Relaxed structures from a DFT study of Ta at the coincidence interface of Mo(110) with N-terminated WC-type TaN(0001)

They can include metastable forms and reference structures, such as a clean host or a free molecule. Learned potentials proposed many of the starting structures, and made any amorphous part.

A periodic cell (Mo88N56Ta43), relaxed in r2SCAN with the first 43 atoms held:
187
Lattice="0 7.7175 0 -13.6428 0 0 0.6107 1.8029 22.695" pbc="T T T"
Ta -2.503 2.002 19.205
Ta -5.38 2.527 19.199
Ta -0.578 4.255 19.222
Ta -3.467 4.739 19.202
Ta -6.343 5.292 19.223
Ta -1.54 6.986 19.209
Ta -4.421 7.488 19.194
Ta -7.311 8.058 19.226
Ta 0.396 9.234 19.241
Ta -8.296 3.112 19.259
Ta -11.268 3.704 19.316
Ta -9.288 5.874 19.284
Ta -12.262 6.477 19.276
Ta -10.272 8.638 19.3
N -6.949 1.996 20.497
N -7.91 4.771 20.52
N -5.987 6.945 20.514
N -8.869 7.511 20.513
N -9.873 2.564 20.58
N -13.005 3.226 20.629
N -2.207 3.646 20.614
N -5.044 4.138 20.58
N -0.305 5.943 20.621
N -3.147 6.373 20.606
N -12.034 8.201 20.637
N -1.248 8.647 20.626
N -4.09 9.1 20.596
N -10.993 5.407 20.696
Mo -2.553 1.939 22.058
Mo -5.4 2.187 22.071
Mo -0.736 4.326 22.074
Mo -3.5 4.634 22.053
Mo -12.505 6.724 22.143
Mo -1.613 6.983 22.061
Mo -4.436 7.294 22.051
Mo 0.211 9.377 22.099
Mo -10.798 1.793 22.237
Mo -8.129 2.03 22.219
Mo -9.119 4.539 22.16
Mo -6.352 4.677 22.176
Mo -9.86 7.12 22.222
Mo -7.203 7.239 22.205
Mo -11.783 4.179 22.285
Mo -2.373 1.406 1.627
Mo -7.854 1.487 1.62
Mo -5.091 1.487 1.608
Mo -3.272 4.013 1.608
Mo -6.008 4.062 1.602
Mo -1.458 6.511 1.638
Mo -6.917 6.637 1.623
Mo -4.183 6.614 1.599
Mo -11.495 3.93 1.744
Mo -0.557 3.911 1.678
Mo -8.781 4.03 1.653
Mo -12.415 6.472 1.731
Mo -9.679 6.582 1.733
Mo -13.321 1.318 1.756
Mo -10.589 1.396 1.758
Mo -9.653 2.699 3.931
Mo -1.491 2.734 3.908
Mo -6.929 2.754 3.873
Mo -4.206 2.76 3.855
Mo -13.315 5.278 3.939
Mo -10.565 5.269 3.943
Mo -7.835 5.305 3.885
Mo -5.109 5.337 3.858
Mo -2.394 5.313 3.884
Mo -8.743 7.86 3.918
Mo -6.023 7.91 3.858
Mo -3.298 7.892 3.874
Mo -0.581 7.865 3.923
Mo -12.405 2.701 3.962
Mo -11.485 7.839 3.965
Mo -10.575 1.412 6.149
Mo -7.832 1.416 6.114
Mo -5.115 1.45 6.082
Mo -2.389 1.467 6.111
Mo -8.747 3.983 6.128
Mo -6.028 4.006 6.064
Mo -3.293 4.036 6.091
Mo -0.577 4.031 6.15
Mo -9.659 6.553 6.136
Mo -6.929 6.57 6.084
Mo -4.21 6.608 6.079
Mo -1.486 6.609 6.136
Mo -13.317 1.447 6.169
Mo -11.492 3.993 6.159
Mo -12.402 6.577 6.162
Mo -9.657 2.616 8.345
Mo -6.957 2.642 8.344
Mo -4.206 2.815 8.286
Mo -7.857 5.195 8.324
Mo -5.116 5.32 8.282
Mo -2.37 5.435 8.332
Mo -8.756 7.757 8.331
Mo -6.045 7.816 8.334
Mo -3.298 8.001 8.331
Mo -12.358 2.696 8.41
Mo -1.475 2.834 8.404
Mo -10.55 5.203 8.372
Mo -13.273 5.315 8.414
Mo -11.452 7.802 8.395
Mo -0.549 7.939 8.405
Mo -10.271 1.033 10.64
Mo -13.167 1.424 10.633
Mo -2.438 1.729 10.59
Mo -5.366 2.446 10.629
Mo -8.334 3.235 10.65
Mo -11.238 3.751 10.642
Mo -0.466 4.122 10.611
Ta -3.431 4.553 10.616
Mo -6.375 5.391 10.632
Mo -9.304 6.005 10.642
Mo -12.196 6.454 10.637
Mo -1.441 6.82 10.614
Mo -4.404 7.382 10.633
Mo -7.36 8.191 10.653
N -4.1 1.379 12.019
N -2.141 3.596 12.04
N -5.091 4.184 12.02
N -3.121 6.316 12.019
N -7.075 2.069 12.071
N -9.956 2.638 12.07
N -12.852 3.108 12.065
N -8.032 4.838 12.069
N -10.916 5.376 12.068
N -0.178 5.835 12.057
N -6.101 7 12.052
N -8.996 7.605 12.07
N -11.882 8.104 12.067
N -1.149 8.561 12.05
Ta -2.48 1.966 13.44
Ta -5.417 2.55 13.449
Ta -4.437 7.489 13.447
Ta -13.197 1.454 13.469
Ta -8.342 3.15 13.479
Ta -11.254 3.691 13.483
Ta -0.53 4.192 13.457
Ta -3.461 4.722 13.456
Ta -6.393 5.323 13.458
Ta -9.312 5.908 13.482
Ta -12.225 6.433 13.476
Ta -1.505 6.934 13.45
Ta -7.37 8.1 13.473
Ta -10.284 8.662 13.484
N -4.108 1.439 14.88
N -7.038 2.021 14.911
N -9.961 2.585 14.936
N -12.873 3.117 14.919
N -2.152 3.64 14.889
N -5.089 4.201 14.891
N -8.013 4.785 14.922
N -10.931 5.337 14.935
N -0.204 5.862 14.906
N -3.13 6.399 14.886
N -6.062 6.969 14.898
N -8.989 7.545 14.931
N -11.902 8.086 14.928
N -1.18 8.61 14.894
Ta -2.483 1.997 16.324
Ta -5.409 2.548 16.327
Ta -0.534 4.217 16.345
Ta -3.458 4.749 16.324
Ta -6.385 5.311 16.341
Ta -1.509 6.965 16.333
Ta -4.432 7.506 16.321
Ta 0.439 1.468 16.359
Ta -8.336 3.12 16.369
Ta -11.257 3.68 16.39
Ta -9.311 5.88 16.381
Ta -12.23 6.434 16.376
Ta -7.36 8.074 16.352
Ta -10.285 8.641 16.386
N -4.1 1.438 17.748
N -7.024 2.004 17.768
N -9.961 2.574 17.828
N -12.885 3.143 17.806
N -2.163 3.657 17.761
N -5.074 4.195 17.755
N -8.003 4.768 17.789
N -10.941 5.336 17.838
N -0.217 5.889 17.787
N -3.131 6.402 17.751
N -6.045 6.954 17.757
N -8.984 7.526 17.804
N -11.914 8.101 17.818
N -1.191 8.632 17.771

A periodic cell (Mo88N56Ta43), relaxed in r2SCAN with the first 43 atoms held:
187
Lattice="0 7.7175 0 -13.6428 0 0 0.6107 1.8029 22.695" pbc="T T T"
Ta -2.503 2.002 19.205
Ta -5.38 2.527 19.199
Ta -0.578 4.255 19.222
Ta -3.467 4.739 19.202
Ta -6.343 5.292 19.223
Ta -1.54 6.986 19.209
Ta -4.421 7.488 19.194
Ta -7.311 8.058 19.226
Ta 0.396 9.234 19.241
Ta -8.296 3.112 19.259
Ta -11.268 3.704 19.316
Ta -9.288 5.874 19.284
Ta -12.262 6.477 19.276
Ta -10.272 8.638 19.3
N -6.949 1.996 20.497
N -7.91 4.771 20.52
N -5.987 6.945 20.514
N -8.869 7.511 20.513
N -9.873 2.564 20.58
N -13.005 3.226 20.629
N -2.207 3.646 20.614
N -5.044 4.138 20.58
N -0.305 5.943 20.621
N -3.147 6.373 20.606
N -12.034 8.201 20.637
N -1.248 8.647 20.626
N -4.09 9.1 20.596
N -10.993 5.407 20.696
Mo -2.553 1.939 22.058
Mo -5.4 2.187 22.071
Mo -0.736 4.326 22.074
Mo -3.5 4.634 22.053
Mo -12.505 6.724 22.143
Mo -1.613 6.983 22.061
Mo -4.436 7.294 22.051
Mo 0.211 9.377 22.099
Mo -10.798 1.793 22.237
Mo -8.129 2.03 22.219
Mo -9.119 4.539 22.16
Mo -6.352 4.677 22.176
Mo -9.86 7.12 22.222
Mo -7.203 7.239 22.205
Mo -11.783 4.179 22.285
Mo -2.374 1.408 1.628
Mo -7.855 1.489 1.62
Mo -5.092 1.491 1.607
Mo -3.272 4.017 1.605
Mo -6.008 4.064 1.603
Mo -1.459 6.513 1.639
Mo -6.918 6.64 1.622
Mo -4.185 6.615 1.598
Mo -11.496 3.933 1.744
Mo -0.558 3.913 1.678
Mo -8.783 4.033 1.652
Mo -12.417 6.474 1.734
Mo -9.679 6.585 1.733
Mo -13.32 1.32 1.754
Mo -10.591 1.4 1.759
Mo -9.654 2.705 3.929
Mo -1.491 2.743 3.904
Mo -6.933 2.763 3.87
Mo -4.206 2.765 3.858
Mo -13.314 5.284 3.937
Mo -10.568 5.274 3.944
Mo -7.834 5.311 3.888
Mo -5.111 5.343 3.859
Mo -2.395 5.319 3.884
Mo -8.745 7.867 3.917
Mo -6.021 7.918 3.858
Mo -3.299 7.9 3.868
Mo -0.583 7.868 3.93
Mo -12.409 2.707 3.965
Mo -11.486 7.845 3.963
Mo -7.834 1.427 6.11
Mo -5.122 1.463 6.067
Mo -2.391 1.477 6.109
Mo -8.745 3.994 6.128
Mo -6.024 4.02 6.073
Mo -3.292 4.046 6.1
Mo -9.663 6.564 6.133
Mo -6.933 6.582 6.081
Mo -4.206 6.609 6.082
Mo -1.483 6.618 6.127
Mo -10.577 1.422 6.151
Mo -13.314 1.456 6.164
Mo -11.49 4.001 6.158
Mo -0.587 4.043 6.163
Mo -12.408 6.585 6.167
Mo -4.202 2.824 8.287
Mo -7.868 5.214 8.32
Mo -5.121 5.351 8.283
Mo -8.764 7.775 8.328
Mo -6.038 7.856 8.32
Mo -3.271 8.011 8.284
Mo -9.654 2.625 8.35
Mo -12.366 2.705 8.412
Mo -6.949 2.665 8.351
Mo -1.469 2.843 8.396
Mo -10.556 5.211 8.368
Mo -13.277 5.321 8.414
Mo -2.4 5.441 8.392
Mo -11.451 7.807 8.396
Mo -0.55 7.941 8.412
Mo -10.266 1.028 10.642
Mo -13.155 1.427 10.633
Mo -2.409 1.814 10.61
Mo -5.374 2.512 10.628
Mo -11.236 3.748 10.642
Mo -0.486 4.11 10.625
Mo -3.417 4.452 10.605
Mo -6.355 5.289 10.634
Mo -9.304 5.999 10.646
Mo -12.205 6.453 10.641
Mo -1.428 6.807 10.599
Ta -4.398 7.333 10.625
Mo -7.368 8.176 10.643
Mo -8.348 3.25 10.651
N -4.109 1.362 12.012
N -2.118 3.577 12.042
N -5.096 4.171 12.036
N -3.117 6.337 12.028
N -6.072 6.975 12.041
N -1.147 8.56 12.047
N -7.075 2.06 12.062
N -9.957 2.633 12.072
N -12.849 3.106 12.066
N -8.043 4.836 12.078
N -10.918 5.374 12.069
N -0.178 5.827 12.06
N -8.995 7.595 12.071
N -11.88 8.102 12.069
Ta -2.482 1.959 13.443
Ta -3.456 4.717 13.439
Ta -1.503 6.929 13.447
Ta -13.196 1.45 13.469
Ta -5.414 2.539 13.451
Ta -8.341 3.144 13.48
Ta -11.253 3.687 13.484
Ta -0.526 4.189 13.461
Ta -6.392 5.318 13.459
Ta -9.311 5.904 13.485
Ta -12.223 6.429 13.478
Ta -4.434 7.482 13.457
Ta -7.365 8.09 13.467
Ta -10.282 8.657 13.484
N -4.106 1.437 14.885
N -7.036 2.014 14.908
N -9.96 2.582 14.937
N -12.871 3.114 14.921
N -2.154 3.638 14.886
N -5.084 4.197 14.887
N -8.012 4.78 14.923
N -10.931 5.333 14.937
N -0.202 5.86 14.907
N -3.126 6.389 14.884
N -6.063 6.962 14.901
N -8.987 7.542 14.93
N -11.9 8.084 14.929
N -1.178 8.606 14.894
Ta -2.482 1.995 16.325
Ta -5.408 2.545 16.327
Ta -0.534 4.215 16.345
Ta -3.457 4.746 16.321
Ta -6.384 5.307 16.341
Ta -1.508 6.962 16.332
Ta -4.431 7.502 16.323
Ta 0.44 1.466 16.359
Ta -8.335 3.116 16.369
Ta -11.257 3.678 16.391
Ta -9.31 5.878 16.382
Ta -12.229 6.432 16.376
Ta -7.36 8.07 16.351
Ta -10.284 8.638 16.387
N -4.1 1.436 17.748
N -7.023 2.002 17.767
N -9.96 2.573 17.828
N -12.885 3.141 17.807
N -2.163 3.656 17.761
N -5.073 4.193 17.755
N -8.002 4.766 17.789
N -10.941 5.335 17.838
N -0.217 5.888 17.787
N -3.131 6.4 17.751
N -6.044 6.952 17.757
N -8.983 7.525 17.804
N -11.914 8.1 17.819
N -1.19 8.63 17.771

A periodic cell (Mo88N56Ta43), relaxed in r2SCAN with the first 43 atoms held:
187
Lattice="0 7.7175 0 -13.6428 0 0 0.6107 1.8029 22.695" pbc="T T T"
Ta -2.503 2.002 19.205
Ta -5.38 2.527 19.199
Ta -0.578 4.255 19.222
Ta -3.467 4.739 19.202
Ta -6.343 5.292 19.223
Ta -1.54 6.986 19.209
Ta -4.421 7.488 19.194
Ta -7.311 8.058 19.226
Ta 0.396 9.234 19.241
Ta -8.296 3.112 19.259
Ta -11.268 3.704 19.316
Ta -9.288 5.874 19.284
Ta -12.262 6.477 19.276
Ta -10.272 8.638 19.3
N -6.949 1.996 20.497
N -7.91 4.771 20.52
N -5.987 6.945 20.514
N -8.869 7.511 20.513
N -9.873 2.564 20.58
N -13.005 3.226 20.629
N -2.207 3.646 20.614
N -5.044 4.138 20.58
N -0.305 5.943 20.621
N -3.147 6.373 20.606
N -12.034 8.201 20.637
N -1.248 8.647 20.626
N -4.09 9.1 20.596
N -10.993 5.407 20.696
Mo -2.553 1.939 22.058
Mo -5.4 2.187 22.071
Mo -0.736 4.326 22.074
Mo -3.5 4.634 22.053
Mo -12.505 6.724 22.143
Mo -1.613 6.983 22.061
Mo -4.436 7.294 22.051
Mo 0.211 9.377 22.099
Mo -10.798 1.793 22.237
Mo -8.129 2.03 22.219
Mo -9.119 4.539 22.16
Mo -6.352 4.677 22.176
Mo -9.86 7.12 22.222
Mo -7.203 7.239 22.205
Mo -11.783 4.179 22.285
Mo -2.371 1.395 1.628
Mo -7.852 1.479 1.622
Mo -5.09 1.479 1.606
Mo -3.27 4.005 1.606
Mo -6.006 4.055 1.603
Mo -1.455 6.502 1.637
Mo -6.916 6.629 1.622
Mo -4.182 6.605 1.599
Mo -11.492 3.923 1.742
Mo -0.555 3.903 1.677
Mo -8.782 4.023 1.653
Mo -12.414 6.464 1.733
Mo -9.677 6.574 1.733
Mo -13.318 1.31 1.755
Mo -10.588 1.387 1.759
Mo -9.65 2.684 3.931
Mo -6.929 2.737 3.869
Mo -4.203 2.741 3.853
Mo -1.489 2.718 3.907
Mo -13.31 5.265 3.934
Mo -10.564 5.253 3.945
Mo -7.832 5.288 3.887
Mo -5.11 5.317 3.857
Mo -2.392 5.296 3.886
Mo -8.74 7.842 3.92
Mo -0.578 7.845 3.926
Mo -6.018 7.892 3.863
Mo -3.295 7.875 3.867
Mo -12.404 2.685 3.964
Mo -11.481 7.825 3.964
Mo -7.83 1.391 6.116
Mo -5.117 1.418 6.065
Mo -2.385 1.439 6.098
Mo -8.743 3.959 6.129
Mo -6.023 3.98 6.062
Mo -3.295 4.017 6.089
Mo -9.656 6.531 6.136
Mo -6.923 6.542 6.091
Mo -4.203 6.576 6.094
Mo -1.48 6.586 6.131
Mo -13.307 1.425 6.162
Mo -10.574 1.39 6.152
Mo -11.485 3.973 6.158
Mo -0.578 4.008 6.158
Mo -12.402 6.555 6.167
Mo -6.942 2.604 8.341
Mo -4.194 2.755 8.264
Mo -7.851 5.162 8.322
Mo -5.129 5.25 8.301
Mo -8.755 7.732 8.329
Mo -6.048 7.781 8.34
Mo -3.299 7.953 8.318
Mo -9.647 2.592 8.35
Mo -12.351 2.674 8.413
Mo -1.457 2.82 8.359
Mo -10.543 5.179 8.377
Mo -13.271 5.301 8.41
Mo -2.389 5.404 8.37
Mo -11.442 7.78 8.398
Mo -0.551 7.915 8.409
Mo -10.274 1.033 10.64
Mo -13.152 1.431 10.622
Ta -2.465 1.811 10.611
Mo -5.386 2.593 10.624
Mo -8.341 3.249 10.645
Mo -11.234 3.75 10.639
Mo -0.475 4.12 10.621
Mo -3.439 4.59 10.63
Mo -6.373 5.404 10.646
Mo -9.31 6.015 10.64
Mo -12.207 6.444 10.639
Mo -1.464 6.755 10.598
Mo -4.392 7.329 10.625
Mo -7.356 8.183 10.649
N -4.109 1.407 12.007
N -2.143 3.575 12.032
N -5.122 4.22 12.041
N -3.113 6.335 12.024
N -1.171 8.577 12.049
N -7.07 2.075 12.062
N -9.956 2.641 12.069
N -12.853 3.112 12.063
N -8.036 4.852 12.068
N -10.919 5.378 12.068
N -0.18 5.834 12.061
N -6.101 7.015 12.059
N -8.997 7.611 12.069
N -11.886 8.103 12.066
Ta -5.42 2.559 13.45
Ta -3.463 4.731 13.447
Ta -1.505 6.941 13.448
Ta -4.442 7.504 13.443
Ta -13.202 1.455 13.466
Ta -2.488 1.972 13.458
Ta -8.343 3.156 13.477
Ta -11.256 3.694 13.482
Ta -0.533 4.196 13.46
Ta -6.399 5.338 13.464
Ta -9.315 5.915 13.482
Ta -12.228 6.435 13.476
Ta -7.372 8.11 13.47
Ta -10.286 8.666 13.482
N -4.115 1.445 14.885
N -7.04 2.027 14.91
N -9.963 2.589 14.935
N -12.875 3.119 14.918
N -2.157 3.65 14.891
N -5.089 4.21 14.89
N -8.017 4.79 14.923
N -10.934 5.339 14.935
N -0.206 5.866 14.906
N -3.134 6.403 14.881
N -6.064 6.978 14.9
N -8.991 7.55 14.93
N -11.904 8.09 14.927
N -1.179 8.612 14.898
Ta -2.485 2.001 16.327
Ta -5.411 2.553 16.328
Ta -0.536 4.22 16.345
Ta -3.46 4.754 16.323
Ta -6.387 5.315 16.342
Ta -1.51 6.968 16.332
Ta -4.434 7.51 16.321
Ta 0.438 1.47 16.358
Ta -8.338 3.123 16.368
Ta -11.259 3.683 16.39
Ta -9.313 5.883 16.381
Ta -12.232 6.436 16.375
Ta -7.362 8.078 16.352
Ta -10.287 8.643 16.386
N -4.102 1.44 17.748
N -7.025 2.006 17.768
N -9.962 2.576 17.827
N -12.886 3.144 17.806
N -2.164 3.659 17.761
N -5.074 4.197 17.756
N -8.004 4.77 17.789
N -10.942 5.338 17.838
N -0.218 5.89 17.787
N -3.132 6.404 17.751
N -6.045 6.956 17.757
N -8.985 7.528 17.804
N -11.915 8.103 17.818
N -1.191 8.633 17.771

A periodic cell (Mo88N56Ta43), relaxed in r2SCAN with the first 43 atoms held:
187
Lattice="0 7.7175 0 -13.6428 0 0 0.6107 1.8029 22.695" pbc="T T T"
Ta -2.503 2.002 19.205
Ta -5.38 2.527 19.199
Ta -0.578 4.255 19.222
Ta -3.467 4.739 19.202
Ta -6.343 5.292 19.223
Ta -1.54 6.986 19.209
Ta -4.421 7.488 19.194
Ta -7.311 8.058 19.226
Ta 0.396 9.234 19.241
Ta -8.296 3.112 19.259
Ta -11.268 3.704 19.316
Ta -9.288 5.874 19.284
Ta -12.262 6.477 19.276
Ta -10.272 8.638 19.3
N -6.949 1.996 20.497
N -7.91 4.771 20.52
N -5.987 6.945 20.514
N -8.869 7.511 20.513
N -9.873 2.564 20.58
N -13.005 3.226 20.629
N -2.207 3.646 20.614
N -5.044 4.138 20.58
N -0.305 5.943 20.621
N -3.147 6.373 20.606
N -12.034 8.201 20.637
N -1.248 8.647 20.626
N -4.09 9.1 20.596
N -10.993 5.407 20.696
Mo -2.553 1.939 22.058
Mo -5.4 2.187 22.071
Mo -0.736 4.326 22.074
Mo -3.5 4.634 22.053
Mo -12.505 6.724 22.143
Mo -1.613 6.983 22.061
Mo -4.436 7.294 22.051
Mo 0.211 9.377 22.099
Mo -10.798 1.793 22.237
Mo -8.129 2.03 22.219
Mo -9.119 4.539 22.16
Mo -6.352 4.677 22.176
Mo -9.86 7.12 22.222
Mo -7.203 7.239 22.205
Mo -11.783 4.179 22.285
Mo -2.371 1.396 1.626
Mo -7.853 1.48 1.621
Mo -5.09 1.479 1.608
Mo -3.27 4.005 1.606
Mo -6.007 4.055 1.602
Mo -1.455 6.5 1.638
Mo -6.915 6.629 1.623
Mo -4.183 6.605 1.597
Mo -11.493 3.922 1.744
Mo -0.554 3.903 1.676
Mo -8.781 4.023 1.653
Mo -12.413 6.464 1.732
Mo -9.677 6.574 1.734
Mo -13.318 1.309 1.754
Mo -10.586 1.388 1.757
Mo -9.649 2.682 3.932
Mo -6.93 2.737 3.871
Mo -4.205 2.74 3.851
Mo -1.489 2.717 3.908
Mo -13.31 5.261 3.936
Mo -10.562 5.253 3.945
Mo -7.832 5.287 3.887
Mo -5.107 5.316 3.861
Mo -2.392 5.295 3.88
Mo -8.739 7.842 3.92
Mo -0.578 7.844 3.926
Mo -6.02 7.892 3.858
Mo -3.295 7.874 3.865
Mo -12.402 2.686 3.959
Mo -11.482 7.823 3.966
Mo -7.827 1.39 6.118
Mo -5.115 1.418 6.064
Mo -2.389 1.442 6.096
Mo -8.742 3.959 6.129
Mo -6.021 3.978 6.066
Mo -3.287 4.011 6.103
Mo -9.656 6.529 6.138
Mo -6.924 6.543 6.091
Mo -4.209 6.572 6.08
Mo -1.481 6.584 6.12
Mo -13.312 1.422 6.169
Mo -10.571 1.39 6.151
Mo -11.487 3.971 6.16
Mo -0.574 4.008 6.151
Mo -12.396 6.554 6.163
Mo -6.942 2.602 8.342
Mo -4.203 2.741 8.27
Mo -7.851 5.162 8.323
Mo -5.131 5.257 8.3
Mo -8.75 7.731 8.331
Mo -6.036 7.774 8.343
Mo -3.289 7.943 8.299
Mo -9.644 2.588 8.352
Mo -12.353 2.679 8.408
Mo -1.471 2.81 8.393
Mo -10.539 5.177 8.376
Mo -13.276 5.295 8.413
Mo -2.396 5.383 8.352
Mo -11.438 7.775 8.399
Mo -0.545 7.928 8.379
Mo -10.266 1.04 10.639
Mo -13.15 1.437 10.628
Mo -2.46 1.821 10.611
Mo -5.365 2.576 10.632
Mo -8.34 3.256 10.645
Mo -11.239 3.745 10.641
Mo -0.495 4.077 10.61
Mo -3.427 4.525 10.616
Mo -6.363 5.393 10.642
Mo -9.31 6.019 10.64
Mo -12.193 6.461 10.629
Ta -1.491 6.816 10.62
Mo -4.404 7.446 10.631
Mo -7.359 8.191 10.649
N -4.129 1.419 12.016
N -2.133 3.59 12.032
N -5.116 4.222 12.04
N -3.118 6.353 12.018
N -1.167 8.557 12.045
N -7.071 2.081 12.064
N -9.954 2.644 12.069
N -12.852 3.112 12.067
N -8.035 4.854 12.068
N -10.92 5.379 12.066
N -0.197 5.845 12.063
N -6.102 7.013 12.053
N -8.996 7.613 12.068
N -11.884 8.111 12.065
Ta -2.487 1.976 13.445
Ta -3.466 4.737 13.442
Ta -4.443 7.505 13.446
Ta -13.202 1.459 13.468
Ta -5.422 2.565 13.453
Ta -8.343 3.16 13.477
Ta -11.257 3.697 13.482
Ta -0.53 4.2 13.458
Ta -6.398 5.34 13.461
Ta -9.315 5.917 13.481
Ta -12.229 6.435 13.475
Ta -1.51 6.943 13.466
Ta -7.373 8.112 13.47
Ta -10.286 8.668 13.483
N -4.112 1.449 14.882
N -7.041 2.029 14.911
N -9.963 2.591 14.935
N -12.875 3.122 14.919
N -2.159 3.65 14.885
N -5.089 4.213 14.891
N -8.017 4.793 14.923
N -10.934 5.342 14.934
N -0.204 5.866 14.91
N -3.138 6.404 14.886
N -6.064 6.98 14.9
N -8.991 7.552 14.929
N -11.904 8.091 14.926
N -1.181 8.62 14.899
Ta -2.486 2.003 16.325
Ta -5.411 2.555 16.328
Ta -0.536 4.221 16.345
Ta -3.46 4.755 16.322
Ta -6.387 5.317 16.342
Ta -1.511 6.97 16.335
Ta -4.435 7.512 16.322
Ta 0.438 1.472 16.359
Ta -8.338 3.125 16.368
Ta -11.259 3.684 16.39
Ta -9.313 5.885 16.38
Ta -12.232 6.438 16.375
Ta -7.363 8.079 16.351
Ta -10.287 8.645 16.386
N -4.101 1.441 17.748
N -7.025 2.007 17.768
N -9.962 2.577 17.828
N -12.886 3.145 17.806
N -2.164 3.66 17.761
N -5.074 4.198 17.755
N -8.004 4.771 17.789
N -10.942 5.338 17.838
N -0.218 5.891 17.788
N -3.133 6.405 17.751
N -6.045 6.957 17.757
N -8.985 7.529 17.804
N -11.915 8.104 17.818
N -1.192 8.635 17.772
